Relaxed surfaces of WC2Sc (P63/mmc)

Miller indices refer to the conventional cell with roughly a = 3.1 Å, c = 21.0 Å. A slab's termination, or an adsorbate's site, needn't be the most stable one. Unless it was free, the lattice is the bulk crystal's, which may come from another functional.

A (10-12) slab (48 C, 24 Sc and 24 W atoms), relaxed in RPBE:
96
Lattice="6.282 0 0 0 21.9013 0 0 0 24.5614" pbc="T T F"
W 0.007 14.689 7.661
W 3.148 14.688 7.662
C 1.576 13.283 7.844
C 4.719 13.283 7.844
Sc 0.007 11.736 8.449
Sc 3.148 11.733 8.445
C 1.581 15.872 8.473
C 4.714 15.872 8.473
C 0.007 19.321 8.545
C 1.576 10.159 9.014
C 4.719 10.159 9.014
C 3.148 20.735 9.103
Sc 3.148 0.992 9.612
Sc 0.007 17.058 9.61
Sc 0.007 0.93 9.661
Sc 3.148 16.958 9.689
W 0.007 8.938 9.804
W 3.148 8.935 9.807
W 1.421 19.856 9.797
W 4.874 19.856 9.797
W 1.575 14.174 10.004
W 4.72 14.174 10.004
C 1.578 7.466 10.136
C 4.717 7.466 10.136
C 3.148 12.746 10.544
C 0.007 12.749 10.55
C 1.559 1.995 10.674
C 4.736 1.995 10.674
Sc 0.007 5.941 10.738
Sc 3.148 5.938 10.735
C 3.148 20.948 10.761
C 0.007 20.945 10.919
C 1.574 18.216 10.974
C 4.721 18.216 10.974
Sc 1.578 11.253 11.122
Sc 4.717 11.253 11.122
C 0.007 15.226 11.131
C 3.148 15.221 11.139
C 1.578 4.284 11.251
C 4.717 4.284 11.251
C 0.007 9.655 11.676
C 3.148 9.656 11.677
W 0.007 2.97 11.878
W 3.148 2.986 11.876
Sc 1.585 0.139 12.193
Sc 4.71 0.139 12.193
W 3.148 19.191 12.242
W 1.577 8.235 12.255
W 4.718 8.235 12.255
Sc 1.569 16.331 12.317
Sc 4.726 16.331 12.317
W 0.007 19.18 12.268
W 0.007 13.484 12.635
W 3.148 13.501 12.632
C 0.007 6.814 12.833
C 3.148 6.815 12.834
C 1.576 12.186 13.259
C 4.719 12.186 13.259
C 0.007 1.249 13.371
C 3.148 1.244 13.38
Sc 1.576 5.217 13.388
Sc 4.719 5.217 13.388
C 1.58 20.155 13.536
C 4.715 20.155 13.536
C 3.148 17.426 13.591
C 0.007 17.423 13.75
Sc 0.007 10.532 13.776
Sc 3.148 10.529 13.773
C 1.595 14.475 13.837
C 4.7 14.475 13.837
C 0.007 3.724 13.967
C 3.148 3.721 13.96
C 1.576 9.004 14.374
C 4.719 9.004 14.374
W 1.579 2.296 14.506
W 4.716 2.296 14.506
W 0.007 7.535 14.703
W 3.148 7.532 14.706
W 1.733 18.516 14.713
W 4.562 18.516 14.713
Sc 3.148 15.54 14.849
Sc 0.007 21.413 14.822
Sc 0.007 15.478 14.898
Sc 3.148 21.313 14.9
C 0.007 17.637 15.408
C 1.578 6.311 15.496
C 4.717 6.311 15.496
C 1.573 0.598 16.037
C 4.722 0.598 16.037
C 3.148 19.051 15.966
Sc 0.007 4.737 16.065
Sc 3.148 4.734 16.062
C 1.578 3.187 16.667
C 4.717 3.187 16.667
W 0.007 1.782 16.848
W 3.148 1.781 16.849

A (10-12) slab with H added as an adsorbate (48 C, 1 H, 24 Sc and 24 W atoms), relaxed in RPBE with the first 64 atoms held:
97
Lattice="6.282 0 0 0 21.9013 0 0 0 24.5614" pbc="T T F"
W 0.007 14.689 6.411
W 3.148 14.688 6.412
C 1.576 13.283 6.594
C 4.719 13.283 6.594
Sc 0.007 11.736 7.199
Sc 3.148 11.733 7.195
C 1.581 15.872 7.223
C 4.714 15.872 7.223
C 0.007 19.321 7.295
C 1.576 10.159 7.764
C 4.719 10.159 7.764
C 3.148 20.735 7.853
Sc 0.007 0.93 8.411
Sc 3.148 0.992 8.362
Sc 3.148 16.958 8.439
Sc 0.007 17.058 8.36
W 1.421 19.856 8.547
W 4.874 19.856 8.547
W 0.007 8.938 8.554
W 3.148 8.935 8.557
W 1.575 14.174 8.754
W 4.72 14.174 8.754
C 1.578 7.466 8.886
C 4.717 7.466 8.886
C 0.007 12.749 9.3
C 3.148 12.746 9.294
C 1.559 1.995 9.424
C 4.736 1.995 9.424
Sc 0.007 5.941 9.488
Sc 3.148 5.938 9.485
C 3.148 20.948 9.511
C 1.574 18.216 9.724
C 4.721 18.216 9.724
C 0.007 20.945 9.669
Sc 1.578 11.253 9.872
Sc 4.717 11.253 9.872
C 0.007 15.226 9.881
C 3.148 15.221 9.889
C 1.578 4.284 10.001
C 4.717 4.284 10.001
C 0.007 9.655 10.426
C 3.148 9.656 10.427
W 0.007 2.97 10.628
W 3.148 2.986 10.626
Sc 1.585 0.139 10.943
Sc 4.71 0.139 10.943
W 1.577 8.235 11.005
W 4.718 8.235 11.005
W 0.007 19.18 11.018
W 3.148 19.191 10.992
Sc 1.569 16.331 11.067
Sc 4.726 16.331 11.067
W 0.007 13.484 11.385
W 3.148 13.501 11.382
C 0.007 6.814 11.583
C 3.148 6.815 11.584
C 1.576 12.186 12.009
C 4.719 12.186 12.009
C 0.007 1.249 12.121
C 3.148 1.244 12.13
Sc 1.576 5.217 12.138
Sc 4.719 5.217 12.138
C 1.58 20.155 12.286
C 4.715 20.155 12.286
C 3.148 17.385 12.329
Sc 0.007 10.532 12.527
Sc 3.148 10.53 12.525
C 0.007 17.483 12.468
C 1.587 14.469 12.587
C 4.708 14.469 12.587
C 0.007 3.724 12.718
C 3.148 3.719 12.711
C 1.576 9.003 13.125
C 4.719 9.003 13.125
W 1.576 2.295 13.257
W 4.719 2.295 13.257
W 1.763 18.492 13.43
W 4.532 18.492 13.43
W 0.007 7.538 13.452
W 3.148 7.534 13.455
Sc 0.007 15.536 13.629
Sc 3.148 15.534 13.607
Sc 3.148 21.324 13.632
Sc 0.007 21.395 13.581
C 0.007 17.719 14.149
C 1.578 6.311 14.245
C 4.717 6.311 14.245
C 1.573 0.594 14.79
C 4.722 0.594 14.79
Sc 0.007 4.738 14.816
Sc 3.148 4.734 14.812
C 3.148 19.06 14.854
C 1.578 3.187 15.419
C 4.717 3.187 15.419
W 0.007 1.781 15.598
W 3.148 1.778 15.597
H 3.148 19.367 15.911

A (10-12) slab with H added as an adsorbate (48 C, 1 H, 24 Sc and 24 W atoms), relaxed in RPBE with the first 64 atoms held:
97
Lattice="6.282 0 0 0 21.9013 0 0 0 24.5614" pbc="T T F"
W 0.007 14.689 6.411
W 3.148 14.688 6.412
C 1.576 13.283 6.594
C 4.719 13.283 6.594
Sc 0.007 11.736 7.199
Sc 3.148 11.733 7.195
C 1.581 15.872 7.223
C 4.714 15.872 7.223
C 0.007 19.321 7.295
C 1.576 10.159 7.764
C 4.719 10.159 7.764
C 3.148 20.735 7.853
Sc 0.007 0.93 8.411
Sc 3.148 0.992 8.362
Sc 3.148 16.958 8.439
Sc 0.007 17.058 8.36
W 1.421 19.856 8.547
W 4.874 19.856 8.547
W 0.007 8.938 8.554
W 3.148 8.935 8.557
W 1.575 14.174 8.754
W 4.72 14.174 8.754
C 1.578 7.466 8.886
C 4.717 7.466 8.886
C 0.007 12.749 9.3
C 3.148 12.746 9.294
C 1.559 1.995 9.424
C 4.736 1.995 9.424
Sc 0.007 5.941 9.488
Sc 3.148 5.938 9.485
C 3.148 20.948 9.511
C 1.574 18.216 9.724
C 4.721 18.216 9.724
C 0.007 20.945 9.669
Sc 1.578 11.253 9.872
Sc 4.717 11.253 9.872
C 0.007 15.226 9.881
C 3.148 15.221 9.889
C 1.578 4.284 10.001
C 4.717 4.284 10.001
C 0.007 9.655 10.426
C 3.148 9.656 10.427
W 0.007 2.97 10.628
W 3.148 2.986 10.626
Sc 1.585 0.139 10.943
Sc 4.71 0.139 10.943
W 1.577 8.235 11.005
W 4.718 8.235 11.005
W 0.007 19.18 11.018
W 3.148 19.191 10.992
Sc 1.569 16.331 11.067
Sc 4.726 16.331 11.067
W 0.007 13.484 11.385
W 3.148 13.501 11.382
C 0.007 6.814 11.583
C 3.148 6.815 11.584
C 1.576 12.186 12.009
C 4.719 12.186 12.009
C 0.007 1.249 12.121
C 3.148 1.244 12.13
Sc 1.576 5.217 12.138
Sc 4.719 5.217 12.138
C 1.58 20.155 12.286
C 4.715 20.155 12.286
C 3.148 17.429 12.346
Sc 0.007 10.534 12.525
Sc 3.148 10.532 12.523
C 0.007 17.425 12.5
C 1.595 14.473 12.588
C 4.7 14.472 12.588
C 0.006 3.722 12.709
C 3.147 3.751 12.706
C 1.577 8.999 13.119
C 4.718 8.999 13.119
W 1.625 2.304 13.242
W 4.671 2.304 13.242
W 0.007 7.531 13.456
W 3.148 7.53 13.457
W 1.733 18.52 13.465
W 4.562 18.519 13.465
Sc 0.006 15.48 13.648
Sc 3.147 15.539 13.601
Sc 3.148 21.328 13.648
Sc 0.007 21.442 13.574
C 1.576 6.309 14.246
C 4.719 6.309 14.246
C 0.006 17.638 14.158
C 3.148 19.058 14.715
C 1.566 0.621 14.788
C 4.731 0.621 14.787
Sc 0.007 4.716 14.806
Sc 3.148 4.727 14.804
C 1.568 3.174 15.409
C 4.729 3.174 15.409
W 3.148 1.789 15.59
W 0.007 1.767 15.691
H 0.004 1.405 17.425
